Relaxed structures from a DFT study of interstitial H near the interface of SiO2 on the polar faces of 4H-SiC

They can include metastable forms and reference structures, such as a clean host or a free molecule. Learned potentials proposed many of the starting structures, and made any amorphous part.

A periodic cell (C91H9O63Si120, charge -1), relaxed in r2SCAN:
283
Lattice="11.0972 0 0 -0.4268 11.089 0 -0.8096 0.6209 25.9901" pbc="T T T"
C 4.062 4.632 0.491
C 4.935 1.63 0.636
C 3.169 7.621 0.616
C 7.96 1.038 0.731
C 1.886 2.379 0.748
C 0.97 5.295 0.719
C 6.159 6.861 0.69
C 8.284 9.018 0.707
C 2.319 10.557 0.746
C 10.852 0.106 0.755
C 10.013 3.045 0.776
C 7.032 3.886 0.77
C 9.183 6.06 0.806
C 0.185 8.285 0.794
C 5.303 9.811 0.773
Si 3.628 2.895 1.218
Si 2.754 5.849 1.155
Si 6.595 2.171 1.341
Si 5.737 5.127 1.281
Si 7.854 7.315 1.346
Si 4.875 8.081 1.319
Si 1.897 8.815 1.33
Si 7.034 10.316 1.254
Si 4.034 11.04 1.349
Si 1.46 0.657 1.366
Si 0.605 3.574 1.372
Si 8.738 4.311 1.38
Si -0.225 6.581 1.423
Si 9.987 9.495 1.372
Si 9.634 1.359 1.484
C 2.749 5.841 3.114
C 1.468 0.667 3.249
C 6.593 2.15 3.228
C 3.619 2.897 3.15
C 5.727 5.11 3.184
C 7.874 7.315 3.228
C 4.877 8.07 3.206
C 1.905 8.804 3.221
C 7.033 10.31 3.18
C 4.034 11.034 3.23
C 9.601 1.385 3.32
C 0.618 3.606 3.252
C 8.734 4.354 3.253
C -0.222 6.57 3.278
C 10.001 9.519 3.252
Si 3.184 1.178 3.845
Si 5.308 3.386 3.833
Si 2.34 4.124 3.81
Si 7.436 5.592 3.846
Si 4.447 6.34 3.813
Si 1.496 7.071 3.84
Si 6.59 8.57 3.826
Si 6.17 0.427 3.851
Si 0.209 1.894 3.91
Si 8.297 2.63 3.881
Si 10.444 4.842 3.882
Si 9.581 7.802 3.88
Si 3.606 9.306 3.854
Si 0.619 10.025 3.871
Si 8.725 10.749 3.889
C 6.168 0.419 5.744
C 3.183 1.175 5.749
C 5.31 3.382 5.734
C 2.341 4.127 5.723
C 7.439 5.596 5.737
C 4.452 6.344 5.718
C 1.492 7.074 5.737
C 6.588 8.567 5.726
C 3.606 9.305 5.749
C 0.199 1.898 5.785
C 8.295 2.633 5.761
C 10.441 4.851 5.76
C 9.583 7.808 5.762
C 0.621 10.031 5.765
C 8.722 10.756 5.769
Si 1.48 0.671 6.396
Si 9.576 1.397 6.38
Si 6.583 2.14 6.371
Si 3.611 2.895 6.379
Si 0.637 3.631 6.375
Si 8.726 4.362 6.367
Si 5.727 5.113 6.355
Si 2.761 5.846 6.375
Si -0.218 6.58 6.366
Si 7.862 7.329 6.357
Si 4.883 8.069 6.364
Si 1.906 8.8 6.382
Si 10.009 9.533 6.392
Si 7.013 10.28 6.389
Si 4.035 11.028 6.383
C 8.728 4.363 8.242
C 5.723 5.117 8.237
C -0.215 6.587 8.24
C 7.859 7.337 8.231
C 1.476 0.676 8.283
C 9.573 1.398 8.25
C 6.577 2.133 8.253
C 3.61 2.892 8.277
C 0.641 3.635 8.251
C 2.757 5.847 8.272
C 4.884 8.07 8.258
C 1.905 8.802 8.27
C 10.008 9.54 8.274
C 7.011 10.286 8.278
C 4.032 11.027 8.278
Si 6.989 3.865 8.837
Si 9.16 6.12 8.826
Si 7.87 0.924 8.914
Si 4.878 1.659 8.938
Si 1.906 2.409 8.921
Si 10.036 3.113 8.85
Si 4.03 4.615 8.917
Si 1.051 5.353 8.91
Si 6.161 6.837 8.889
Si 3.187 7.572 8.914
Si 0.196 8.307 8.899
Si 8.292 9.052 8.9
Si 5.305 9.79 8.92
Si 2.329 10.529 8.911
Si -0.668 11.273 8.903
C 10.047 3.105 10.709
C 6.98 3.858 10.686
C 9.159 6.128 10.672
C 7.87 0.932 10.821
C 1.902 2.421 10.822
C 4.034 4.618 10.822
C 1.05 5.353 10.817
C 6.161 6.838 10.784
C 3.192 7.577 10.816
C 0.191 8.304 10.786
C 8.288 9.053 10.791
C 5.304 9.793 10.822
C 2.323 10.533 10.793
C -0.675 11.283 10.788
C 4.873 1.661 10.864
Si 8.728 4.364 11.108
Si 1.467 0.685 11.403
Si 5.766 5.101 11.397
Si -0.259 6.571 11.402
Si 7.877 7.307 11.392
Si 1.897 8.809 11.421
Si 10.006 9.552 11.393
Si 7.014 10.289 11.446
Si 9.58 1.434 11.454
Si 6.598 2.175 11.455
Si 3.591 2.911 11.507
Si 0.601 3.633 11.463
Si 2.764 5.855 11.463
Si 4.898 8.071 11.472
Si 4.015 11.008 11.483
C 8.733 4.35 12.83
C 1.466 0.689 13.246
C 5.808 5.088 13.275
C -0.286 6.544 13.299
C 7.896 7.279 13.283
C 1.879 8.809 13.287
C 10.006 9.567 13.252
C 7.013 10.292 13.334
C 9.573 1.462 13.421
C 6.609 2.192 13.383
C 0.56 3.64 13.414
C 2.785 5.877 13.365
C 4.917 8.07 13.411
C 4.011 10.995 13.394
C 3.566 2.933 13.466
Si 7.629 5.447 13.807
Si 9.593 7.826 13.847
Si 8.348 2.888 13.887
Si 10.19 4.804 13.86
Si 4.559 6.317 13.942
Si 1.421 7.092 13.904
Si 0.61 10.056 13.869
Si 8.725 10.786 13.937
Si 6.155 0.443 13.969
Si 3.144 1.153 13.971
Si 0.217 1.881 13.991
Si 5.327 3.421 13.972
Si 6.662 8.537 13.975
Si 2.236 4.223 14.067
Si 3.553 9.235 14.056
C 8.71 4.417 15.155
H 1.261 7.177 15.348
O 9.543 7.954 15.472
O 0.644 10.208 15.495
O 6.022 0.48 15.577
O 2.924 1.021 15.588
O 0.401 1.661 15.628
O 5.447 3.624 15.604
O 4.839 6.188 15.564
O 7.004 8.562 15.6
O 8.732 10.524 15.565
O 1.98 4.575 15.671
O 3.354 8.984 15.665
Si 8.5 9.014 16.149
Si 1.49 0.529 16.236
H 8.69 4.453 16.242
Si 5.166 4.921 16.541
Si 2.373 5.265 17.112
O 2.413 6.88 17.119
Si 6.227 0.714 17.154
H 10.439 1.679 17.226
Si 3.029 8.408 17.191
O 7.406 1.807 17.318
O 3.844 4.675 17.422
O 6.277 5.167 17.68
O 8.807 8.929 17.705
O 1.492 0.448 17.795
O 4.882 1.306 17.844
O 6.2 10.35 17.753
O 4.488 8.278 17.883
O 9.943 1.419 18.011
O 2.089 9.359 18.039
O 1.465 4.7 18.328
Si 8.568 2.127 18.399
O 8.765 3.742 18.513
Si 5.662 9.079 18.625
O 8.974 6.431 18.692
Si 8.411 7.939 18.921
O 6.798 7.963 18.917
Si 4.489 2.108 19.208
O 3.001 2.72 19.153
Si 1.486 10.523 19.175
Si 5.88 4.894 19.273
O 5.519 3.326 19.454
Si 8.71 5.039 19.485
Si 1.877 3.761 19.603
O 0.045 9.844 19.642
O 8.078 1.463 19.798
H 4.822 5.776 19.755
H 1.923 0.696 19.95
O 5.25 9.699 20.037
O 0.527 3.045 20.139
O 7.23 5.145 20.134
O 8.982 8.532 20.298
O 4.631 1.059 20.414
O 2.673 9.94 20.387
O 9.782 4.853 20.674
Si 10.066 9.638 20.791
Si 4.089 10.555 20.77
O 2.438 4.665 20.866
Si 8.666 1.141 21.264
Si -0.503 3.584 21.273
O 9.214 10.943 21.27
O 9.565 2.429 21.703
O 1.038 6.692 21.759
O -0.309 9.015 22.116
Si 1.648 5.243 22.16
O 7.378 0.947 22.252
O 4.637 10.541 22.31
O 0.423 4.193 22.486
Si 0.177 7.635 22.749
Si 5.663 11.501 23.095
O 9.959 6.771 23.199
O 2.534 5.5 23.5
O 5.214 1.547 23.819
O 1.129 7.911 24.048
O 8.817 4.453 24.098
O 4.135 3.699 24.224
O 9.75 2.021 24.314
O 5.089 5.991 24.304
O 3.928 8.171 24.266
O 6.669 8.265 24.271
O 2.389 10.114 24.331
O 8.74 10.344 24.341
O 0.006 11.25 24.324
O 2.622 1.592 24.367
O 6.214 10.709 24.389
Si 9.583 5.866 24.464
Si 3.685 5.175 24.589
Si 4.085 2.199 24.735
Si 2.431 8.556 24.749
Si 5.319 7.517 24.809
Si 7.337 9.666 24.847
Si 1.505 11.322 24.89
Si 9.637 11.618 24.877
Si 8.788 3.116 25.038
O 7.427 2.155 25.326
O -0.102 5.65 25.284
O 8.542 6.759 25.348
H 0.993 3.011 25.643
H 6.253 4.493 25.666
H -0.647 8.861 25.689
H 4.458 10.443 25.671

A periodic cell (C91H9O63Si120, charge +1), relaxed in r2SCAN:
283
Lattice="11.0972 0 0 -0.4268 11.089 0 -0.8096 0.6209 25.9901" pbc="T T T"
C 4.059 4.637 0.498
C 4.929 1.635 0.639
C 3.17 7.63 0.622
C 7.956 1.043 0.727
C 0.969 5.303 0.72
C 6.157 6.866 0.695
C 8.279 9.025 0.706
C 10.849 0.111 0.756
C 1.883 2.383 0.751
C 10.01 3.053 0.774
C 7.029 3.892 0.771
C 9.18 6.067 0.809
C 0.182 8.29 0.798
C 5.301 9.817 0.778
C 2.315 10.561 0.751
Si 3.621 2.901 1.23
Si 2.751 5.855 1.166
Si 6.594 2.178 1.344
Si 5.737 5.132 1.292
Si 4.876 8.087 1.333
Si 1.892 8.818 1.341
Si 7.031 10.322 1.268
Si 1.456 0.664 1.376
Si 0.602 3.58 1.376
Si 8.733 4.319 1.386
Si -0.228 6.586 1.431
Si 7.852 7.32 1.355
Si 9.984 9.5 1.379
Si 4.032 11.043 1.36
Si 9.629 1.367 1.487
C 2.747 5.845 3.119
C 6.589 2.152 3.229
C 3.616 2.9 3.156
C 5.724 5.113 3.19
C 7.871 7.32 3.233
C 4.874 8.073 3.213
C 1.901 8.807 3.227
C 7.03 10.313 3.186
C 4.03 11.038 3.236
C 1.464 0.67 3.254
C 9.597 1.389 3.322
C 0.614 3.611 3.254
C 8.731 4.357 3.257
C -0.226 6.573 3.283
C 9.997 9.523 3.257
Si 5.305 3.389 3.839
Si 2.336 4.127 3.816
Si 4.444 6.342 3.821
Si 1.492 7.073 3.847
Si 6.588 8.572 3.835
Si 6.167 0.43 3.857
Si 3.18 1.18 3.853
Si 0.205 1.897 3.915
Si 8.294 2.634 3.886
Si 10.44 4.845 3.888
Si 7.434 5.595 3.853
Si 9.578 7.805 3.887
Si 3.602 9.308 3.862
Si 0.615 10.028 3.878
Si 8.722 10.753 3.895
C 5.307 3.383 5.74
C 2.337 4.127 5.729
C 7.436 5.597 5.744
C 4.448 6.345 5.726
C 1.488 7.075 5.744
C 6.585 8.567 5.734
C 6.164 0.419 5.751
C 3.178 1.175 5.756
C 0.195 1.899 5.79
C 8.291 2.633 5.767
C 10.437 4.851 5.767
C 9.579 7.809 5.769
C 3.602 9.306 5.757
C 0.616 10.032 5.772
C 8.719 10.757 5.776
Si 1.476 0.671 6.401
Si 9.573 1.398 6.385
Si 6.58 2.14 6.376
Si 3.607 2.895 6.383
Si 0.634 3.631 6.379
Si 8.722 4.363 6.372
Si 5.724 5.113 6.36
Si 2.756 5.846 6.38
Si -0.222 6.58 6.371
Si 7.859 7.329 6.363
Si 4.879 8.069 6.37
Si 1.902 8.8 6.388
Si 10.005 9.534 6.398
Si 7.009 10.28 6.394
Si 4.031 11.028 6.388
C 5.72 5.116 8.246
C -0.22 6.586 8.249
C 7.855 7.336 8.241
C 1.472 0.674 8.293
C 9.57 1.396 8.259
C 6.574 2.131 8.261
C 3.606 2.89 8.285
C 0.637 3.632 8.259
C 8.724 4.362 8.251
C 2.752 5.846 8.28
C 4.88 8.068 8.267
C 1.9 8.801 8.281
C 10.004 9.54 8.284
C 7.007 10.284 8.288
C 4.028 11.025 8.287
Si 6.985 3.862 8.841
Si 9.155 6.118 8.831
Si 7.867 0.922 8.916
Si 4.876 1.656 8.938
Si 1.902 2.405 8.924
Si 10.031 3.111 8.852
Si 4.027 4.613 8.918
Si 1.045 5.351 8.911
Si 6.157 6.835 8.892
Si 3.181 7.57 8.917
Si 0.19 8.305 8.903
Si 8.289 9.05 8.906
Si 5.302 9.788 8.922
Si 2.324 10.527 8.916
Si -0.671 11.27 8.91
C 10.041 3.101 10.717
C 6.975 3.853 10.696
C 9.152 6.124 10.683
C 7.868 0.927 10.831
C 1.899 2.414 10.835
C 4.029 4.615 10.829
C 1.042 5.348 10.824
C 6.157 6.834 10.794
C 3.184 7.572 10.827
C 0.184 8.3 10.798
C 8.287 9.05 10.805
C 5.301 9.788 10.832
C 2.318 10.529 10.809
C -0.677 11.279 10.806
C 4.871 1.655 10.872
Si 8.722 4.36 11.111
Si 1.463 0.68 11.414
Si 5.762 5.097 11.398
Si -0.268 6.566 11.404
Si 7.873 7.304 11.398
Si 1.887 8.803 11.422
Si 10.004 9.547 11.403
Si 7.011 10.284 11.446
Si 9.577 1.431 11.454
Si 6.596 2.169 11.455
Si 3.592 2.906 11.5
Si 0.594 3.627 11.457
Si 2.754 5.848 11.457
Si 4.892 8.064 11.468
Si 4.013 11.003 11.479
C 8.727 4.344 12.838
C 1.466 0.682 13.28
C 5.804 5.085 13.287
C -0.296 6.539 13.312
C 7.889 7.277 13.302
C 1.867 8.8 13.302
C 10.004 9.563 13.28
C 7.01 10.283 13.341
C 9.572 1.457 13.44
C 6.609 2.18 13.396
C 0.554 3.632 13.417
C 2.771 5.862 13.368
C 4.906 8.058 13.422
C 4.009 10.985 13.409
C 3.573 2.926 13.469
Si 7.626 5.443 13.814
Si 8.345 2.884 13.893
Si 10.184 4.798 13.864
Si 4.539 6.3 13.932
Si 1.409 7.075 13.903
Si 9.585 7.819 13.863
Si 0.605 10.046 13.89
Si 8.718 10.784 13.941
Si 6.159 0.431 13.968
Si 3.156 1.156 13.962
Si 0.21 1.884 13.99
Si 5.337 3.416 13.973
Si 2.237 4.198 14.043
Si 6.649 8.531 13.976
Si 3.544 9.223 14.03
C 8.709 4.41 15.164
H 1.255 7.152 15.352
O 9.528 7.957 15.501
O 0.663 10.214 15.549
O 6.041 0.428 15.592
O 2.953 1.042 15.606
O 5.491 3.621 15.614
O 4.754 6.162 15.573
O 6.971 8.574 15.618
O 8.723 10.53 15.581
O 0.41 1.673 15.664
O 1.987 4.479 15.67
O 3.3 8.957 15.665
Si 8.472 9.017 16.14
Si 1.517 0.563 16.191
H 8.691 4.451 16.25
Si 5.167 4.913 16.533
Si 6.205 0.755 17.142
H 10.371 1.736 17.09
Si 2.382 5.122 17.104
O 2.413 6.747 17.13
Si 3.098 8.213 17.091
O 7.424 1.791 17.334
O 3.864 4.566 17.438
O 6.255 5.283 17.67
O 4.571 8.129 17.737
O 8.723 8.97 17.718
O 4.861 1.45 17.759
O 1.207 11.496 17.814
O 6.053 10.418 17.892
O 9.998 1.519 17.958
O 2.175 9.101 18.139
O 1.481 4.567 18.331
Si 8.592 2.153 18.391
O 8.714 3.772 18.527
Si 5.559 9.051 18.596
O 8.918 6.487 18.7
Si 1.386 10.28 18.847
Si 8.365 7.991 18.945
Si 4.534 2.237 19.134
O 6.754 8.099 19.103
O 2.963 2.574 19.309
Si 5.87 5.046 19.265
O 5.467 3.487 19.435
Si 8.69 5.078 19.487
Si 1.866 3.712 19.662
H 4.822 5.941 19.746
O 0.054 10.033 19.676
O 8.147 1.449 19.786
O 4.679 9.524 19.88
O 7.218 5.226 20.146
O 0.526 2.986 20.217
O 4.924 1.166 20.297
O 9.038 8.581 20.282
O 2.425 10.693 20.293
O 9.806 4.884 20.633
Si 4.172 10.763 20.709
Si 10.054 9.682 20.847
O 2.429 4.661 20.874
H 1.875 11.194 20.918
Si 8.672 1.188 21.286
Si -0.52 3.625 21.303
O 9.256 11.001 21.315
O 9.52 2.494 21.728
O 1.052 6.714 21.749
O -0.214 9.037 22.072
O 7.36 0.95 22.222
Si 1.656 5.265 22.179
O 4.622 10.621 22.227
O 0.411 4.237 22.497
Si 0.195 7.637 22.77
Si 5.668 11.544 23.119
O 9.958 6.808 23.197
O 2.539 5.525 23.504
O 5.184 1.563 23.801
O 1.146 7.924 24.046
O 8.836 4.463 24.085
O 4.107 3.705 24.212
O 2.615 1.585 24.348
O 9.749 2.027 24.307
O 5.079 6 24.303
O 3.938 8.197 24.261
O 6.67 8.265 24.267
O 2.377 10.124 24.308
O 8.719 10.367 24.325
O -0.001 11.25 24.316
O 6.187 10.68 24.35
Si 9.582 5.884 24.471
Si 3.683 5.183 24.61
Si 4.063 2.214 24.753
Si 5.321 7.521 24.821
Si 2.445 8.57 24.77
Si 7.333 9.664 24.854
Si 1.494 11.324 24.907
Si 9.632 11.627 24.888
Si 8.791 3.127 25.04
O 7.429 2.153 25.313
O -0.098 5.68 25.276
O 8.533 6.766 25.346
H 0.99 3.016 25.646
H 6.252 4.501 25.667
H -0.65 8.866 25.692
H 4.454 10.446 25.676

A periodic cell (C91H9O63Si120, charge -1), relaxed in r2SCAN:
283
Lattice="11.0972 0 0 -0.4268 11.089 0 -0.8096 0.6209 25.9901" pbc="T T T"
C 4.043 4.626 0.505
C 3.155 7.617 0.623
C 7.942 1.033 0.733
C 4.904 1.631 0.666
C 0.955 5.29 0.724
C 6.141 6.855 0.696
C 8.257 9.021 0.685
C 10.832 0.107 0.759
C 1.868 2.376 0.762
C 9.995 3.042 0.784
C 7.016 3.881 0.774
C 9.169 6.059 0.807
C 0.168 8.282 0.796
C 5.288 9.811 0.774
C 2.302 10.55 0.756
Si 3.605 2.895 1.24
Si 2.738 5.847 1.161
Si 6.577 2.167 1.344
Si 5.721 5.123 1.286
Si 7.838 7.316 1.337
Si 4.86 8.078 1.321
Si 1.882 8.81 1.334
Si 7.019 10.313 1.257
Si 1.442 0.652 1.371
Si 0.587 3.571 1.379
Si 8.723 4.31 1.382
Si -0.24 6.578 1.425
Si 9.966 9.493 1.361
Si 4.015 11.034 1.359
Si 9.617 1.357 1.489
C 2.739 5.837 3.123
C 6.584 2.146 3.233
C 3.607 2.894 3.167
C 5.718 5.105 3.191
C 7.866 7.314 3.225
C 4.868 8.067 3.21
C 1.894 8.798 3.228
C 9.989 9.514 3.25
C 7.024 10.306 3.184
C 4.024 11.028 3.24
C 1.458 0.662 3.256
C 9.591 1.382 3.327
C 0.607 3.602 3.261
C 8.725 4.351 3.258
C -0.23 6.566 3.282
Si 5.3 3.382 3.839
Si 2.329 4.121 3.819
Si 7.429 5.59 3.847
Si 4.439 6.336 3.816
Si 1.488 7.066 3.845
Si 6.583 8.565 3.828
Si 6.162 0.422 3.854
Si 3.174 1.172 3.852
Si 0.2 1.889 3.915
Si 8.289 2.627 3.885
Si 10.435 4.839 3.885
Si 9.573 7.798 3.879
Si 3.597 9.3 3.859
Si 0.609 10.02 3.872
Si 8.717 10.744 3.89
C 6.166 0.413 5.75
C 5.309 3.377 5.741
C 2.338 4.122 5.733
C 7.438 5.592 5.741
C 4.449 6.339 5.724
C 1.489 7.069 5.744
C 6.586 8.561 5.731
C 3.179 1.169 5.757
C 0.196 1.893 5.792
C 8.293 2.628 5.767
C 10.439 4.846 5.766
C 9.581 7.803 5.765
C 3.603 9.299 5.756
C 0.617 10.026 5.77
C 8.72 10.751 5.774
Si 1.478 0.665 6.401
Si 9.575 1.392 6.384
Si 6.582 2.134 6.375
Si 3.609 2.89 6.384
Si 0.636 3.626 6.38
Si 8.725 4.358 6.37
Si 5.726 5.108 6.358
Si 2.759 5.841 6.38
Si -0.219 6.575 6.369
Si 7.862 7.324 6.359
Si 4.882 8.063 6.367
Si 1.904 8.795 6.386
Si 10.007 9.528 6.396
Si 7.012 10.274 6.392
Si 4.034 11.023 6.387
C 8.733 4.358 8.248
C 5.729 5.111 8.242
C -0.21 6.582 8.246
C 7.865 7.332 8.236
C 1.48 0.67 8.291
C 9.579 1.391 8.257
C 6.583 2.127 8.258
C 3.615 2.886 8.284
C 0.646 3.628 8.259
C 2.761 5.842 8.278
C 4.889 8.064 8.263
C 1.909 8.797 8.278
C 10.013 9.535 8.281
C 7.017 10.279 8.284
C 4.037 11.021 8.284
Si 6.996 3.858 8.839
Si 9.166 6.115 8.831
Si 7.877 0.918 8.918
Si 4.885 1.653 8.94
Si 1.912 2.402 8.927
Si 10.042 3.106 8.854
Si 4.036 4.609 8.919
Si 1.055 5.347 8.914
Si 6.168 6.831 8.888
Si 3.192 7.566 8.917
Si 0.201 8.301 8.905
Si 8.3 9.046 8.906
Si 5.312 9.785 8.922
Si 2.334 10.523 8.917
Si -0.662 11.266 8.911
C 10.059 3.096 10.715
C 6.993 3.85 10.689
C 9.171 6.122 10.679
C 7.885 0.924 10.827
C 1.914 2.412 10.832
C 4.045 4.612 10.825
C 1.058 5.345 10.824
C 6.176 6.831 10.782
C 3.202 7.57 10.821
C 0.202 8.298 10.795
C 8.303 9.047 10.8
C 5.318 9.787 10.824
C 2.335 10.527 10.804
C -0.661 11.276 10.802
C 4.887 1.655 10.867
Si 8.741 4.357 11.111
Si 1.479 0.678 11.417
Si 5.78 5.095 11.393
Si -0.249 6.565 11.411
Si 7.891 7.302 11.398
Si 1.906 8.802 11.426
Si 10.022 9.545 11.407
Si 7.028 10.282 11.449
Si 9.594 1.427 11.463
Si 6.614 2.166 11.457
Si 3.608 2.905 11.507
Si 0.611 3.624 11.467
Si 2.773 5.848 11.462
Si 4.914 8.062 11.465
Si 4.031 11.002 11.483
C 8.751 4.342 12.834
C 1.487 0.682 13.27
C 5.828 5.083 13.268
C -0.271 6.54 13.313
C 7.914 7.274 13.292
C 1.896 8.801 13.299
C 10.03 9.562 13.274
C 7.033 10.284 13.335
C 9.595 1.455 13.439
C 6.632 2.18 13.386
C 0.576 3.629 13.42
C 2.796 5.865 13.365
C 4.941 8.056 13.395
C 4.035 10.987 13.399
C 3.594 2.926 13.468
Si 7.648 5.442 13.808
Si 8.367 2.884 13.896
Si 10.206 4.798 13.866
Si 4.571 6.304 13.926
Si 1.437 7.08 13.914
Si 9.607 7.821 13.869
Si 0.634 10.049 13.896
Si 8.742 10.779 13.948
Si 6.182 0.433 13.978
Si 3.175 1.15 13.97
Si 0.237 1.875 14.011
Si 5.361 3.417 13.967
Si 6.68 8.532 13.98
Si 3.585 9.219 14.026
Si 2.257 4.205 14.057
C 8.728 4.414 15.159
H 1.287 7.16 15.362
O 4.823 6.167 15.549
O 9.548 7.953 15.495
O 0.695 10.214 15.536
O 6.068 0.445 15.59
O 2.969 1.034 15.597
O 5.539 3.631 15.593
O 7.008 8.573 15.606
O 3.412 8.935 15.632
O 8.749 10.523 15.573
O 0.438 1.658 15.665
O 1.997 4.511 15.667
Si 1.546 0.547 16.241
H 8.707 4.457 16.244
Si 8.504 9.015 16.174
Si 5.21 4.918 16.525
Si 2.429 5.162 17.106
O 2.538 6.774 17.092
Si 3.209 8.261 17.113
Si 6.255 0.784 17.153
H 10.403 1.741 17.224
O 7.467 1.849 17.264
O 3.897 4.555 17.389
O 4.914 1.488 17.745
O 6.291 5.297 17.652
O 8.783 8.992 17.724
O 4.684 8.19 17.763
O 1.233 11.513 17.829
O 6.141 10.457 17.882
O 2.254 9.171 18.016
O 9.969 1.547 18.064
O 1.521 4.634 18.33
Si 8.564 2.251 18.394
O 8.739 3.874 18.446
Si 5.667 9.107 18.668
O 8.987 6.551 18.758
Si 1.485 10.285 18.917
Si 4.553 2.242 19.141
Si 8.515 8.096 19.062
O 6.876 8.163 19.147
O 2.988 2.629 19.239
Si 5.897 5.068 19.253
O 5.469 3.522 19.416
Si 8.72 5.133 19.484
O 0.093 9.773 19.466
Si 1.88 3.721 19.644
H 4.849 5.98 19.703
O 7.994 1.677 19.788
O 4.846 9.594 19.957
O 7.236 5.248 20.134
O 0.522 3.015 20.154
O 2.485 10.677 20.159
O 4.935 1.192 20.294
O 9.233 8.657 20.339
O 9.776 4.825 20.661
Si 4.026 10.785 20.654
O 2.433 4.644 20.886
Si -0.854 9.972 20.881
Si 8.529 1.194 21.244
O 8.791 10.857 21.181
Si -0.529 3.551 21.28
H -0.059 11.184 21.29
O 9.546 2.396 21.713
O 1.035 6.679 21.759
O 7.219 1.118 22.236
Si 1.621 5.229 22.172
O -0.24 9.041 22.151
O 4.476 10.686 22.212
O 0.401 4.174 22.486
Si 0.167 7.644 22.738
Si 5.572 11.542 23.061
O 9.959 6.759 23.197
O 2.507 5.476 23.513
O 5.158 1.508 23.92
O 8.796 4.455 24.108
O 1.132 7.859 24.061
O 4.111 3.689 24.244
O 9.755 2.036 24.324
O 5.058 5.981 24.313
O 3.92 8.18 24.271
O 6.667 8.223 24.284
O 2.364 10.104 24.334
O 8.694 10.373 24.336
O 6.152 10.629 24.256
O -0.024 11.223 24.349
O 2.568 1.597 24.393
Si 9.58 5.864 24.462
Si 3.658 5.165 24.602
Si 4.025 2.199 24.781
Si 5.302 7.506 24.814
Si 2.413 8.543 24.75
Si 7.3 9.662 24.808
Si 1.474 11.307 24.897
Si 9.611 11.624 24.876
Si 8.777 3.115 25.042
O 7.427 2.132 25.328
O -0.112 5.624 25.293
O 8.552 6.764 25.354
H 0.98 3.011 25.656
H 6.237 4.488 25.669
H -0.656 8.854 25.69
H 4.446 10.446 25.671
